Relaxed structures: TeS

The crystal structure of TeS was changed from P1 to NiAs type, rocksalt or wurtzite. The composition was held, and the atoms and the lattice relaxed within each structure's symmetry.

TeS (P1), relaxed in SCAN+rVV10 (VASP):
6
Lattice="4.1752 0.0265 0.0049 1.9353 3.9141 -0.0055 0.1791 0.1435 10.3325" pbc="T T T"
S 2.659 0.779 1.725
Te 4.55 2.884 3.454
Te 2.136 3.972 5.382
S 2.739 0.89 7.16
S 4.772 3.317 8.577
Te 2.191 4.055 10.311

TeS (P63/mmc), unstable to distortion according to a learned potential, relaxed in r2SCAN (GPAW):
{"group": "P6_3/mmc", "cell": {"a": 3.647, "c": 8.037}, "sites": [["S", "2c", "1/3", "2/3", 0.25], ["Te", "2a", 0, 0, 0]]}

TeS (P63/mmc), unstable to distortion according to a learned potential, relaxed in SCAN+rVV10 (VASP):
{"group": "P6_3/mmc", "cell": {"a": 3.581, "c": 8.075}, "sites": [["S", "2c", "1/3", "2/3", 0.25], ["Te", "2a", 0, 0, 0]]}

TeS (P63mc), unstable to distortion according to a learned potential, relaxed in SCAN+rVV10 (VASP):
{"group": "P6_3mc", "cell": {"a": 4.404, "c": 8.993}, "sites": [["S", "2b", "1/3", "2/3", 0.4034], ["Te", "2b", "1/3", "2/3", 0.9726]]}
